Relaxed structures: HfF2I2

A uniaxial stress strained HfF2I2 along [100]. Positive strain is tensile. Indices refer to the conventional cell of the ordered crystal (Cmmm). The atoms and the rest of the lattice relaxed, so that the only stress is the imposed one.

HfF2I2 (Cmmm), -0.8% uniaxial strain along [100], relaxed in PBE+D3(BJ) (VASP):
{"group": "Cmmm", "cell": {"a": 4.109, "b": 18.057, "c": 4.139}, "sites": [["F", "2a", 0, 0, 0], ["F", "2c", 0, 0.5, 0.5], ["Hf", "2d", 0, 0, 0.5], ["I", "4j", 0, 0.1512, 0.5]]}

HfF2I2 (Cmmm), +0.8% uniaxial strain along [100], relaxed in PBE+D3(BJ) (VASP):
{"group": "Cmmm", "cell": {"a": 4.175, "b": 18.018, "c": 4.137}, "sites": [["F", "2b", 0, 0.5, 0], ["F", "2d", 0, 0, 0.5], ["Hf", "2c", 0, 0.5, 0.5], ["I", "4j", 0, 0.3485, 0.5]]}

HfF2I2 (Cmmm), +1.6% uniaxial strain along [100], relaxed in PBE+D3(BJ) (VASP):
{"group": "Cmmm", "cell": {"a": 4.208, "b": 17.998, "c": 4.136}, "sites": [["F", "2b", 0, 0.5, 0], ["F", "2d", 0, 0, 0.5], ["Hf", "2c", 0, 0.5, 0.5], ["I", "4j", 0, 0.3484, 0.5]]}

HfF2I2 (Cmmm), +1.6% uniaxial strain along [100], other dimensions held, relaxed in PBE+D3(BJ) (VASP):
{"group": "Cmmm", "cell": {"a": 4.208, "b": 18.037, "c": 4.138}, "sites": [["F", "2b", 0, 0.5, 0], ["F", "2d", 0, 0, 0.5], ["Hf", "2c", 0, 0.5, 0.5], ["I", "4j", 0, 0.3487, 0.5]]}
